Relaxed structures from a DFT study of interstitial Cu at the Σ7 (321)[-111] symmetric tilt grain boundary in diamond-cubic Si

They can include metastable forms and reference structures, such as a clean host or a free molecule. Learned potentials proposed many of the starting structures, and made any amorphous part.

A periodic cell (CuSi252, charge +1), relaxed in r2SCAN:
253
Lattice="12.5729 -5.8805 0 3.1432 11.7609 0 0 0 30.6674" pbc="T T T"
Si 6.669 -1.773 0.152
Si 3.534 4.108 0.152
Si 12.961 4.108 0.155
Si 5.878 0.255 0.949
Si 2.735 6.133 0.949
Si 12.161 6.134 0.948
Si 3.557 0.431 1.091
Si 12.988 0.438 1.082
Si 9.84 6.31 1.088
Si 13.011 -3.351 1.211
Si 9.86 2.548 1.226
Si 6.721 8.429 1.225
Si 2.771 2.528 1.681
Si 12.194 2.527 1.683
Si 9.057 8.405 1.683
Si 9.764 -1.376 2.028
Si 6.644 4.507 2.033
Si 3.505 10.389 2.031
Si 12.095 -1.393 2.137
Si 8.976 4.501 2.205
Si 5.836 10.381 2.205
Si 12.25 -5.077 2.728
Si 9.105 0.807 2.729
Si 5.968 6.686 2.728
Si 6.779 0.822 2.988
Si 3.641 6.715 2.982
Si 13.068 6.701 2.984
Si 9.041 -2.967 3.615
Si 5.898 2.919 3.612
Si 2.759 8.804 3.611
Si 6.694 -2.932 3.807
Si 3.549 2.937 3.809
Si 12.989 2.955 3.801
Si 12.958 -0.898 4.29
Si 3.554 -0.891 4.366
Si 5.924 -0.825 4.442
Si 9.837 4.995 4.365
Si 2.786 5.056 4.425
Si 12.207 5.058 4.44
Si 0.438 1.216 4.991
Si 9.849 1.216 4.997
Si 6.723 7.112 4.987
Si 12.192 1.214 5.139
Si 2.773 1.198 5.154
Si 9.062 7.087 5.154
Si 12.208 -2.585 5.8
Si 9.845 -2.522 5.786
Si 6.717 3.337 5.78
Si 9.079 3.307 5.802
Si 3.572 9.237 5.777
Si 5.932 9.188 5.808
Cu 13.755 -0.47 6.529
Si 9.058 -0.435 6.517
Si 5.978 5.443 6.512
Si 15.353 5.446 6.517
Si 6.699 -0.414 6.603
Si 3.622 5.474 6.612
Si 12.995 5.479 6.594
Si 9.059 -4.178 7.277
Si 3.562 1.636 7.323
Si 5.919 1.698 7.281
Si 9.846 7.526 7.327
Si 2.788 7.595 7.287
Si 12.975 1.695 7.35
Si 12.977 -2.2 8.036
Si 5.924 -2.114 8.031
Si 9.841 3.732 7.994
Si 2.791 3.756 8.042
Si 12.191 3.814 8.044
Si 6.713 9.613 7.994
Si 0.426 -0.056 8.729
Si 9.84 -0.043 8.726
Si 6.711 5.842 8.741
Si 2.787 -0.061 8.763
Si 12.204 -0.059 8.774
Si 9.073 5.824 8.761
Si 9.062 2.053 9.44
Si 5.923 7.938 9.439
Si 12.184 -3.871 9.477
Si 9.83 -3.758 9.452
Si 6.703 2.121 9.451
Si 3.564 8.002 9.465
Si 6.702 -1.679 10.21
Si 3.562 4.206 10.223
Si 12.991 4.203 10.223
Si 9.052 -1.682 10.262
Si 5.913 4.194 10.26
Si 2.767 10.075 10.264
Si 3.584 0.357 10.94
Si 13.02 0.359 10.948
Si 5.941 0.46 10.912
Si 9.864 6.238 10.942
Si 2.801 6.343 10.922
Si 12.221 6.342 10.918
Si 12.985 -3.422 11.628
Si 2.782 2.458 11.594
Si 9.835 2.456 11.613
Si 12.205 2.459 11.593
Si 6.696 8.339 11.613
Si 9.066 8.343 11.592
Si 12.158 -1.342 12.357
Si 9.015 4.537 12.354
Si 5.875 10.419 12.355
Si 9.833 -1.268 12.491
Si 6.69 4.611 12.491
Si 3.55 10.491 12.493
Si 6.731 0.924 13.091
Si 3.592 6.806 13.099
Si 13.018 6.806 13.095
Si 12.232 -5.027 13.188
Si 9.089 0.857 13.182
Si 5.95 6.738 13.181
Si 6.852 -3.001 13.69
Si 3.71 2.88 13.691
Si 13.138 2.878 13.69
Si 9.134 -2.903 14.066
Si 5.992 2.976 14.065
Si 2.848 8.858 14.067
Si 5.906 -0.946 14.185
Si 2.764 4.934 14.187
Si 12.19 4.933 14.184
Si 3.637 -1.658 14.465
Si 13.067 -1.656 14.467
Si 9.921 4.222 14.465
Si 13.016 -3.96 15.176
Si 9.871 1.919 15.174
Si 6.73 7.8 15.174
Si 2.752 1.771 15.495
Si 12.18 1.772 15.495
Si 9.039 7.653 15.494
Si 3.549 -0.253 16.293
Si 12.979 -0.252 16.294
Si 9.835 5.628 16.292
Si 5.871 -0.428 16.428
Si 2.728 5.452 16.43
Si 12.157 5.451 16.427
Si 8.989 -2.546 16.574
Si 5.847 3.334 16.573
Si 2.703 9.214 16.575
Si 6.653 -2.525 17.024
Si 3.51 3.355 17.024
Si 12.94 3.355 17.024
Si 12.209 -4.506 17.38
Si 9.066 1.374 17.378
Si 5.924 7.255 17.378
Si 9.877 -4.5 17.545
Si 6.734 1.38 17.546
Si 3.592 7.261 17.547
Si 9.748 -0.803 18.072
Si 6.605 5.078 18.071
Si 3.462 10.958 18.071
Si 2.643 -0.822 18.328
Si 12.072 -0.822 18.329
Si 8.93 5.058 18.328
Si 12.958 -2.915 18.955
Si 9.814 2.965 18.954
Si 6.671 8.845 18.954
Si 2.732 2.932 19.148
Si 12.161 2.932 19.147
Si 9.018 8.813 19.148
Si 5.873 0.886 19.707
Si 2.73 6.766 19.707
Si 12.159 6.766 19.707
Si 3.504 0.825 19.779
Si 12.933 0.826 19.78
Si 9.79 6.706 19.779
Si 8.995 -1.222 20.334
Si 5.852 4.658 20.334
Si 15.282 4.658 20.334
Si 6.656 -1.205 20.49
Si 3.513 4.675 20.49
Si 12.943 4.675 20.489
Si 12.144 -3.35 21.123
Si 9.784 -3.306 21.139
Si 9.001 2.531 21.122
Si 6.641 2.575 21.139
Si 5.858 8.411 21.123
Si 3.498 8.455 21.139
Si 0.361 0.438 21.848
Si 9.79 0.438 21.849
Si 6.647 6.319 21.849
Si 2.719 0.413 21.938
Si 12.149 0.414 21.938
Si 9.005 6.294 21.938
Si 12.939 -1.696 22.609
Si 9.796 4.185 22.608
Si 6.653 10.065 22.609
Si 5.865 -1.643 22.662
Si 2.722 4.238 22.662
Si 12.151 4.238 22.661
Si 9 -3.731 23.324
Si 5.857 2.15 23.325
Si 2.714 8.03 23.325
Si 3.503 2.117 23.358
Si 12.933 2.117 23.358
Si 9.789 7.997 23.358
Si 9.005 0.043 24.061
Si 6.644 0.063 24.087
Si 3.501 5.944 24.087
Si 5.862 5.923 24.061
Si 12.931 5.943 24.086
Si 15.291 5.922 24.059
Si 9.793 -2.051 24.763
Si 12.152 -2.122 24.778
Si 6.651 3.829 24.763
Si 9.009 3.758 24.777
Si 5.866 9.639 24.779
Si 3.508 9.709 24.764
Si 2.724 1.681 25.538
Si 12.153 1.682 25.538
Si 9.01 7.562 25.538
Si 12.948 -4.195 25.581
Si 9.804 1.687 25.583
Si 6.661 7.567 25.583
Si 3.487 -0.459 26.237
Si 12.917 -0.459 26.235
Si 9.773 5.421 26.235
Si 5.845 -0.357 26.264
Si 2.701 5.524 26.264
Si 12.131 5.524 26.262
Si 6.648 -2.458 26.916
Si 9.018 -2.457 26.935
Si 3.507 3.422 26.915
Si 5.876 3.424 26.936
Si 12.936 3.423 26.916
Si 2.733 9.304 26.936
Si 9.838 -4.538 27.676
Si 6.696 1.343 27.677
Si 3.553 7.223 27.677
Si 12.163 -4.613 27.807
Si 9.021 1.271 27.812
Si 5.878 7.151 27.812
Si 2.695 -0.92 28.416
Si 12.124 -0.921 28.414
Si 8.981 4.959 28.414
Si 9.766 -0.854 28.502
Si 6.623 5.026 28.503
Si 3.48 10.906 28.503
Si 2.578 3.003 29.013
Si 12.005 3.005 29.014
Si 8.86 8.882 29.012
Si 12.868 -2.977 29.375
Si 9.722 2.906 29.384
Si 6.577 8.787 29.385
Si 3.521 0.948 29.514
Si 12.952 0.95 29.506
Si 9.805 6.827 29.512
Si 5.792 1.659 29.788
Si 2.65 7.54 29.789
Si 12.075 7.536 29.786
Si 8.975 -1.92 30.487
Si 5.842 3.963 30.495
Si 2.697 9.845 30.495

A periodic cell (CuSi252, charge +1), relaxed in r2SCAN:
253
Lattice="12.5729 -5.8805 0 3.1432 11.7609 0 0 0 30.6674" pbc="T T T"
Si 3.533 4.103 0.15
Si 6.676 -1.773 0.154
Si 12.96 4.109 0.151
Si 5.879 0.253 0.95
Si 2.731 6.127 0.939
Si 12.163 6.134 0.95
Si 3.559 0.429 1.092
Si 12.984 0.428 1.086
Si 9.842 6.309 1.088
Si 13.008 -3.331 1.227
Si 9.859 2.546 1.223
Si 6.724 8.427 1.225
Si 2.771 2.525 1.683
Si 12.194 2.523 1.674
Si 9.059 8.405 1.682
Si 9.787 -1.374 2.035
Si 6.647 4.504 2.035
Si 3.506 10.399 2.011
Si 12.119 -1.38 2.204
Si 8.979 4.499 2.204
Si 5.836 10.377 2.204
Si 12.249 -5.074 2.728
Si 9.109 0.804 2.73
Si 5.969 6.684 2.726
Si 6.783 0.822 2.986
Si 3.643 6.686 2.974
Si 13.068 6.704 2.986
Si 2.727 8.781 3.535
Si 9.041 -2.963 3.613
Si 5.9 2.916 3.614
Si 6.694 -2.933 3.805
Si 12.962 2.947 3.8
Si 3.553 2.952 3.804
Si 3.552 -0.876 4.364
Si 12.981 -0.888 4.365
Si 5.924 -0.826 4.438
Si 9.837 4.993 4.367
Si 2.777 5.057 4.442
Si 12.209 5.059 4.44
Si 0.437 1.225 4.99
Si 9.862 1.224 4.993
Si 6.718 7.087 4.994
Si 9.058 7.087 5.15
Si 2.772 1.211 5.15
Si 12.201 1.203 5.153
Si 3.533 9.21 5.694
Si 12.213 -2.575 5.801
Si 9.854 -2.53 5.781
Si 6.713 3.344 5.783
Si 9.074 3.306 5.804
Si 5.937 9.18 5.786
Si 9.075 -0.434 6.512
Si 5.928 5.436 6.515
Si 15.343 5.446 6.502
Si 6.717 -0.402 6.591
Si 3.574 5.462 6.599
Si 12.983 5.46 6.607
Si 9.068 -4.183 7.273
Si 3.561 1.645 7.319
Si 5.919 1.698 7.279
Si 12.98 1.652 7.328
Si 9.855 7.51 7.322
Si 2.765 7.571 7.262
Cu 4.368 9.663 7.882
Si 5.989 -2.113 8.024
Si 13.002 -2.137 7.981
Si 9.848 3.73 7.993
Si 2.782 3.766 8.028
Si 12.202 3.767 8.033
Si 6.784 9.603 7.997
Si 9.85 -0.039 8.727
Si 6.709 5.829 8.725
Si 2.795 -0.052 8.768
Si 12.212 -0.056 8.757
Si 0.399 0.004 8.766
Si 9.071 5.819 8.762
Si 9.832 -3.755 9.449
Si 6.704 2.124 9.449
Si 9.063 2.053 9.438
Si 5.937 7.924 9.449
Si 12.189 -3.777 9.45
Si 3.548 7.981 9.485
Si 6.707 -1.676 10.221
Si 3.565 4.188 10.207
Si 12.976 4.201 10.211
Si 9.057 -1.678 10.26
Si 5.913 4.195 10.261
Si 2.753 10.082 10.287
Si 13 0.359 10.938
Si 5.942 0.464 10.912
Si 9.866 6.237 10.939
Si 2.785 6.309 10.939
Si 12.225 6.344 10.915
Si 3.583 0.351 10.954
Si 12.983 -3.421 11.622
Si 2.78 2.457 11.593
Si 9.835 2.457 11.611
Si 12.206 2.462 11.597
Si 6.698 8.344 11.625
Si 9.069 8.34 11.594
Si 12.157 -1.34 12.358
Si 9.018 4.538 12.355
Si 5.874 10.418 12.366
Si 9.832 -1.269 12.492
Si 6.693 4.61 12.49
Si 3.552 10.494 12.511
Si 6.732 0.924 13.092
Si 3.594 6.808 13.101
Si 13.015 6.805 13.094
Si 12.229 -5.021 13.188
Si 9.091 0.858 13.182
Si 5.952 6.735 13.184
Si 6.852 -3.001 13.692
Si 3.712 2.876 13.69
Si 13.137 2.88 13.693
Si 9.135 -2.904 14.067
Si 5.993 2.976 14.066
Si 2.845 8.857 14.075
Si 5.908 -0.945 14.188
Si 2.762 4.931 14.181
Si 12.191 4.935 14.188
Si 3.64 -1.658 14.473
Si 13.065 -1.655 14.467
Si 9.922 4.224 14.467
Si 13.015 -3.958 15.177
Si 9.87 1.92 15.175
Si 6.73 7.799 15.177
Si 2.752 1.773 15.495
Si 12.179 1.774 15.496
Si 9.039 7.653 15.496
Si 3.55 -0.25 16.298
Si 12.978 -0.25 16.294
Si 9.836 5.628 16.295
Si 5.872 -0.426 16.43
Si 2.728 5.455 16.425
Si 12.157 5.454 16.43
Si 8.99 -2.545 16.575
Si 5.847 3.335 16.574
Si 2.701 9.215 16.581
Si 6.653 -2.524 17.026
Si 3.511 3.358 17.023
Si 12.938 3.356 17.027
Si 12.209 -4.504 17.381
Si 9.066 1.376 17.38
Si 5.923 7.255 17.381
Si 9.877 -4.499 17.548
Si 6.735 1.382 17.548
Si 3.592 7.26 17.548
Si 9.748 -0.802 18.072
Si 6.605 5.078 18.073
Si 3.461 10.96 18.074
Si 2.643 -0.821 18.331
Si 12.073 -0.821 18.33
Si 8.93 5.059 18.33
Si 12.958 -2.914 18.956
Si 9.814 2.966 18.956
Si 6.671 8.846 18.957
Si 2.731 2.934 19.147
Si 9.018 8.814 19.149
Si 12.16 2.933 19.15
Si 5.873 0.887 19.709
Si 2.729 6.766 19.709
Si 12.159 6.767 19.709
Si 3.503 0.827 19.78
Si 12.933 0.826 19.781
Si 9.79 6.707 19.781
Si 8.995 -1.221 20.335
Si 5.852 4.659 20.336
Si 15.281 4.659 20.336
Si 6.656 -1.204 20.491
Si 3.513 4.676 20.491
Si 12.942 4.677 20.492
Si 9.783 -3.304 21.141
Si 12.144 -3.349 21.124
Si 9 2.531 21.124
Si 6.64 2.576 21.141
Si 5.857 8.411 21.124
Si 3.497 8.456 21.14
Si 0.36 0.439 21.85
Si 9.79 0.439 21.85
Si 2.719 0.415 21.939
Si 12.148 0.414 21.939
Si 6.647 6.319 21.85
Si 9.005 6.295 21.94
Si 12.939 -1.695 22.61
Si 9.795 4.185 22.61
Si 6.652 10.066 22.61
Si 5.865 -1.642 22.663
Si 2.721 4.237 22.663
Si 12.151 4.238 22.663
Si 8.999 -3.73 23.326
Si 5.856 2.15 23.327
Si 2.713 8.03 23.325
Si 3.503 2.117 23.36
Si 12.932 2.117 23.359
Si 9.789 7.998 23.36
Si 9.004 0.043 24.062
Si 6.644 0.063 24.088
Si 3.501 5.943 24.088
Si 5.861 5.923 24.062
Si 12.93 5.944 24.088
Si 15.291 5.924 24.061
Si 9.793 -2.051 24.765
Si 12.151 -2.122 24.779
Si 6.65 3.829 24.765
Si 9.008 3.758 24.779
Si 5.865 9.639 24.779
Si 3.507 9.71 24.762
Si 2.723 1.681 25.539
Si 12.153 1.681 25.538
Si 9.01 7.562 25.539
Si 12.947 -4.193 25.584
Si 9.803 1.686 25.584
Si 6.661 7.567 25.584
Si 3.487 -0.459 26.237
Si 12.916 -0.459 26.236
Si 9.773 5.422 26.236
Si 5.844 -0.357 26.265
Si 2.701 5.523 26.264
Si 12.13 5.524 26.264
Si 6.648 -2.459 26.917
Si 9.018 -2.456 26.937
Si 3.505 3.421 26.916
Si 5.875 3.423 26.937
Si 12.934 3.422 26.916
Si 2.731 9.303 26.933
Si 9.838 -4.538 27.678
Si 6.695 1.342 27.678
Si 3.552 7.223 27.675
Si 12.163 -4.609 27.812
Si 9.02 1.27 27.813
Si 5.877 7.15 27.813
Si 2.694 -0.923 28.416
Si 12.123 -0.922 28.415
Si 8.98 4.96 28.415
Si 9.766 -0.855 28.505
Si 6.623 5.025 28.505
Si 3.48 10.908 28.496
Si 2.575 2.999 29.013
Si 12.003 3.003 29.013
Si 8.862 8.883 29.015
Si 12.865 -2.975 29.385
Si 9.72 2.906 29.384
Si 6.579 8.786 29.385
Si 3.52 0.945 29.514
Si 12.949 0.948 29.511
Si 9.807 6.827 29.512
Si 5.791 1.657 29.789
Si 2.647 7.539 29.784
Si 12.077 7.539 29.789
Si 8.985 -1.918 30.497
Si 5.842 3.961 30.496
Si 2.694 9.845 30.483

A periodic cell (CuSi252, charge +1), relaxed in r2SCAN:
253
Lattice="12.5729 -5.8805 0 3.1432 11.7609 0 0 0 30.6674" pbc="T T T"
Si 6.675 -1.775 0.153
Si 3.533 4.109 0.154
Si 12.963 4.108 0.158
Si 5.87 0.25 0.943
Si 2.735 6.135 0.95
Si 12.163 6.134 0.951
Si 3.55 0.429 1.088
Si 12.987 0.43 1.09
Si 9.843 6.311 1.091
Si 13.01 -3.332 1.229
Si 9.866 2.56 1.205
Si 6.721 8.429 1.228
Si 2.773 2.527 1.684
Si 12.198 2.523 1.684
Si 9.056 8.406 1.683
Si 9.791 -1.39 2.021
Si 6.643 4.509 2.035
Si 3.501 10.388 2.036
Si 12.121 -1.379 2.205
Si 8.975 4.5 2.205
Si 5.834 10.38 2.208
Si 12.255 -5.074 2.73
Si 9.08 0.794 2.652
Si 5.965 6.688 2.73
Si 6.766 0.823 2.983
Si 3.639 6.704 2.986
Si 13.073 6.709 2.984
Si 9.04 -2.961 3.615
Si 5.896 2.922 3.614
Si 2.755 8.797 3.614
Si 6.694 -2.933 3.807
Si 3.548 2.949 3.809
Si 12.979 2.963 3.806
Si 3.554 -0.883 4.367
Si 12.981 -0.896 4.372
Si 5.924 -0.826 4.442
Si 9.848 5.001 4.362
Si 2.78 5.06 4.439
Si 12.213 5.067 4.44
Si 9.827 1.21 4.907
Si 0.434 1.219 4.994
Si 6.716 7.105 4.992
Si 12.203 1.207 5.138
Si 2.773 1.207 5.155
Si 9.055 7.087 5.152
Si 12.222 -2.58 5.808
Si 9.866 -2.535 5.782
Si 6.703 3.346 5.788
Si 9.065 3.312 5.788
Si 3.576 9.241 5.776
Si 5.936 9.19 5.804
Si 9.055 -0.446 6.5
Si 5.929 5.446 6.512
Si 15.358 5.447 6.519
Si 6.696 -0.404 6.605
Si 3.569 5.456 6.598
Si 12.998 5.476 6.596
Cu 10.589 1.589 7.159
Si 9.062 -4.179 7.279
Si 3.555 1.644 7.33
Si 13.044 1.648 7.343
Si 5.911 1.702 7.28
Si 9.85 7.534 7.319
Si 2.826 7.58 7.272
Si 13.002 -2.155 7.991
Si 5.923 -2.111 8.028
Si 2.784 3.767 8.033
Si 9.848 3.776 8.015
Si 12.227 3.784 8.041
Si 6.712 9.615 7.992
Si 0.424 -0.04 8.732
Si 6.694 5.84 8.731
Si 2.785 -0.06 8.761
Si 9.838 -0.082 8.773
Si 12.227 -0.07 8.776
Si 9.052 5.863 8.773
Si 9.853 -3.768 9.448
Si 12.211 -3.826 9.442
Si 6.697 2.124 9.446
Si 5.923 7.939 9.438
Si 9.06 2.056 9.455
Si 3.564 8.008 9.459
Si 6.689 -1.68 10.212
Si 3.561 4.199 10.212
Si 12.996 4.201 10.228
Si 9.034 -1.723 10.292
Si 5.912 4.197 10.262
Si 2.772 10.082 10.261
Si 3.583 0.359 10.938
Si 5.942 0.464 10.914
Si 9.872 6.239 10.949
Si 2.804 6.34 10.914
Si 12.229 6.341 10.918
Si 13.018 0.362 10.954
Si 12.985 -3.424 11.614
Si 2.782 2.461 11.594
Si 9.85 2.46 11.624
Si 12.216 2.462 11.603
Si 6.692 8.338 11.614
Si 9.062 8.341 11.597
Si 12.164 -1.345 12.357
Si 9.016 4.538 12.357
Si 5.878 10.421 12.355
Si 9.841 -1.269 12.505
Si 6.691 4.61 12.492
Si 3.552 10.493 12.492
Si 6.732 0.925 13.093
Si 3.591 6.804 13.094
Si 13.023 6.805 13.096
Si 12.237 -5.023 13.183
Si 9.089 0.857 13.185
Si 5.949 6.737 13.183
Si 6.854 -3.002 13.693
Si 3.71 2.879 13.691
Si 13.145 2.881 13.698
Si 9.136 -2.907 14.072
Si 5.992 2.976 14.067
Si 2.855 8.857 14.068
Si 5.907 -0.946 14.186
Si 2.765 4.934 14.187
Si 12.195 4.935 14.188
Si 3.637 -1.658 14.466
Si 13.069 -1.658 14.469
Si 9.926 4.224 14.466
Si 13.018 -3.961 15.176
Si 9.875 1.92 15.175
Si 6.73 7.8 15.175
Si 2.753 1.772 15.496
Si 12.183 1.772 15.498
Si 9.038 7.652 15.496
Si 3.55 -0.253 16.294
Si 12.981 -0.253 16.296
Si 9.836 5.628 16.295
Si 5.872 -0.428 16.429
Si 2.73 5.453 16.43
Si 12.158 5.453 16.431
Si 8.99 -2.547 16.579
Si 5.848 3.334 16.575
Si 2.706 9.215 16.576
Si 6.654 -2.525 17.026
Si 3.512 3.356 17.026
Si 12.942 3.356 17.027
Si 12.211 -4.506 17.38
Si 9.067 1.375 17.38
Si 5.924 7.255 17.38
Si 9.879 -4.501 17.549
Si 6.736 1.381 17.547
Si 3.593 7.261 17.549
Si 9.749 -0.802 18.073
Si 6.605 5.078 18.073
Si 3.463 10.958 18.073
Si 2.645 -0.822 18.33
Si 12.074 -0.822 18.331
Si 8.93 5.058 18.33
Si 12.959 -2.916 18.957
Si 9.816 2.965 18.956
Si 6.672 8.845 18.956
Si 2.732 2.933 19.149
Si 12.162 2.933 19.15
Si 9.018 8.813 19.149
Si 5.874 0.886 19.709
Si 2.731 6.767 19.709
Si 12.16 6.766 19.71
Si 3.505 0.826 19.781
Si 12.934 0.826 19.782
Si 9.791 6.706 19.781
Si 8.996 -1.222 20.336
Si 5.853 4.658 20.336
Si 15.283 4.659 20.336
Si 6.657 -1.205 20.491
Si 3.514 4.676 20.492
Si 12.944 4.675 20.492
Si 9.785 -3.305 21.141
Si 12.145 -3.35 21.125
Si 9.001 2.531 21.124
Si 6.641 2.575 21.141
Si 5.858 8.411 21.124
Si 3.498 8.456 21.141
Si 9.791 0.438 21.85
Si 0.362 0.438 21.851
Si 2.72 0.414 21.939
Si 12.15 0.414 21.94
Si 6.648 6.319 21.85
Si 9.006 6.294 21.939
Si 12.94 -1.696 22.611
Si 9.797 4.185 22.61
Si 6.653 10.065 22.61
Si 5.865 -1.642 22.663
Si 2.722 4.238 22.663
Si 12.152 4.237 22.663
Si 9 -3.731 23.326
Si 5.857 2.15 23.326
Si 2.714 8.03 23.327
Si 3.503 2.117 23.36
Si 12.933 2.117 23.361
Si 9.79 7.998 23.359
Si 9.005 0.042 24.061
Si 6.644 0.063 24.088
Si 3.501 5.944 24.089
Si 5.862 5.924 24.062
Si 12.931 5.943 24.087
Si 15.292 5.924 24.063
Si 9.794 -2.052 24.764
Si 12.152 -2.123 24.78
Si 6.651 3.829 24.765
Si 9.009 3.758 24.779
Si 5.866 9.639 24.779
Si 3.508 9.71 24.765
Si 2.724 1.681 25.54
Si 12.154 1.681 25.54
Si 9.01 7.563 25.538
Si 12.948 -4.194 25.586
Si 9.805 1.686 25.583
Si 6.661 7.567 25.585
Si 3.487 -0.459 26.237
Si 12.917 -0.459 26.237
Si 9.774 5.423 26.234
Si 5.844 -0.358 26.265
Si 2.702 5.524 26.265
Si 12.132 5.523 26.263
Si 6.649 -2.459 26.917
Si 9.019 -2.458 26.936
Si 3.505 3.422 26.918
Si 5.875 3.424 26.937
Si 12.938 3.423 26.917
Si 2.734 9.305 26.938
Si 9.84 -4.539 27.676
Si 6.695 1.343 27.678
Si 3.552 7.224 27.679
Si 12.165 -4.61 27.815
Si 9.02 1.268 27.811
Si 5.877 7.151 27.814
Si 2.694 -0.922 28.416
Si 12.125 -0.921 28.416
Si 8.979 4.962 28.411
Si 9.767 -0.855 28.502
Si 6.622 5.026 28.505
Si 3.48 10.907 28.506
Si 2.575 3.004 29.015
Si 12.009 3.005 29.015
Si 8.861 8.881 29.015
Si 12.866 -2.973 29.388
Si 9.725 2.911 29.373
Si 6.579 8.787 29.387
Si 3.519 0.948 29.512
Si 12.95 0.948 29.514
Si 9.804 6.825 29.514
Si 5.789 1.66 29.788
Si 2.647 7.539 29.79
Si 12.075 7.532 29.785
Si 8.982 -1.926 30.487
Si 5.841 3.963 30.497
Si 2.699 9.843 30.498
